Relaxed surfaces of Hg2MgSe3 (Cmc21)

Miller indices refer to the conventional cell with roughly a = 12.9 Å, b = 7.4 Å, c = 7.0 Å. A slab's termination, or an adsorbate's site, needn't be the most stable one. Unless it was free, the lattice is the bulk crystal's, which may come from another functional.

A (100) slab (8 Hg, 4 Mg and 12 Se atoms), relaxed in r2SCAN+rVV10:
24
Lattice="7.0366 0 0 0 7.4253 0 0 0 24.9929" pbc="T T F"
Se 0.835 2.261 7.047
Se 4.353 5.165 7.047
Hg 3.207 2.971 7.691
Hg 6.725 4.455 7.691
Mg 0.066 1.176 9.235
Mg 3.584 6.249 9.235
Se 4.517 1.218 9.266
Se 0.999 6.207 9.266
Se 0.94 2.451 11.307
Se 4.458 4.975 11.307
Hg 3.62 2.425 11.486
Hg 0.101 5.001 11.486
Hg 0.101 1.288 13.507
Hg 3.62 6.137 13.507
Se 4.458 1.262 13.686
Se 0.94 6.163 13.686
Se 0.999 2.495 15.727
Se 4.517 4.93 15.727
Mg 3.584 2.537 15.758
Mg 0.066 4.888 15.758
Hg 6.725 0.742 17.302
Hg 3.207 6.683 17.302
Se 4.353 1.452 17.946
Se 0.835 5.973 17.946

A (110) slab (8 Hg, 4 Mg and 12 Se atoms), relaxed in r2SCAN+rVV10 with the first 8 atoms held:
24
Lattice="7.0366 0 0 0 7.4145 0 0 0 25.0962" pbc="T T F"
Se 0.851 3.134 11.427
Hg 3.516 3.075 11.429
Se 4.369 0.563 11.509
Hg 7.034 0.621 11.507
Se 4.369 4.384 13.587
Hg 7.034 4.353 13.637
Mg 3.507 6.798 13.615
Se 0.947 6.843 13.693
Se 4.29 0.475 6.989
Se 0.924 3.287 7.135
Hg 6.656 1.162 7.661
Mg 3.244 2.627 7.764
Se 4.488 4.265 9.244
Mg 0.043 4.345 9.283
Se 0.828 6.79 9.308
Hg 3.513 6.797 9.257
Se 4.451 0.513 15.707
Hg 3.545 3.041 15.744
Mg 0 0.642 15.766
Se 0.842 3.071 15.802
Hg 6.657 4.841 17.421
Hg 3.144 6.264 17.383
Se 0.785 7.039 17.993
Se 4.3 4.084 18.075

A (310) slab (12 Hg, 6 Mg and 18 Se atoms), relaxed in r2SCAN+rVV10:
36
Lattice="7.0366 0 0 0 12.8548 0 0 0 23.0914" pbc="T T F"
Se 0.773 1.054 6.869
Se 0.921 5.476 7.017
Se 0.765 9.533 6.979
Hg 3.113 1.011 7.845
Mg 3.227 5.328 7.904
Hg 3.109 9.63 7.916
Hg 0.222 3.267 8.191
Hg 0.189 11.749 8.247
Mg 0.073 7.473 8.356
Se 4.477 3.198 8.456
Se 4.512 7.434 8.491
Se 4.464 11.751 8.621
Se 0.928 3.135 10.828
Se 0.952 7.528 10.795
Se 1.016 11.855 10.841
Hg 3.608 3.128 11.007
Mg 3.583 11.779 11.05
Hg 3.642 7.489 11.07
Mg 0.064 1.051 12.042
Hg 0.124 5.341 12.021
Hg 0.09 9.702 12.084
Se 4.534 0.975 12.25
Se 4.47 5.302 12.296
Se 4.446 9.695 12.263
Se 0.946 1.079 14.471
Se 0.994 5.395 14.601
Se 0.959 9.632 14.635
Mg 3.591 5.357 14.736
Hg 3.708 1.081 14.844
Hg 3.74 9.563 14.901
Hg 6.627 3.2 15.176
Mg 6.745 7.501 15.187
Hg 6.631 11.819 15.246
Se 4.283 3.297 16.113
Se 4.44 7.354 16.075
Se 4.291 11.776 16.222

A (010) slab (12 Hg, 6 Mg and 18 Se atoms), relaxed in r2SCAN+rVV10:
36
Lattice="7.0366 0 0 0 12.8361 0 0 0 23.1739" pbc="T T F"
Se 4.435 0 6.896
Se 4.297 4.395 7.009
Se 4.297 8.441 7.009
Mg 6.713 0 7.903
Hg 6.643 4.267 7.946
Hg 6.643 8.569 7.946
Hg 3.729 2.139 8.218
Hg 3.729 10.697 8.218
Mg 3.592 6.418 8.423
Se 0.957 2.099 8.535
Se 0.957 10.737 8.535
Se 0.998 6.418 8.667
Se 4.562 6.418 10.818
Se 4.446 2.079 10.857
Se 4.446 10.757 10.857
Hg 0.077 2.149 11.102
Mg 0.093 6.418 11.081
Hg 0.077 10.687 11.102
Mg 3.611 0 12.093
Hg 3.595 4.269 12.072
Hg 3.595 8.567 12.072
Se 0.927 4.339 12.317
Se 0.927 8.497 12.317
Se 1.044 0 12.355
Se 4.516 0 14.507
Se 4.475 4.319 14.638
Se 4.475 8.517 14.638
Mg 0.074 0 14.751
Hg 0.211 4.279 14.956
Hg 0.211 8.557 14.956
Hg 3.124 2.151 15.228
Hg 3.124 10.685 15.228
Mg 3.195 6.418 15.271
Se 0.779 2.023 16.165
Se 0.779 10.813 16.165
Se 0.917 6.418 16.278
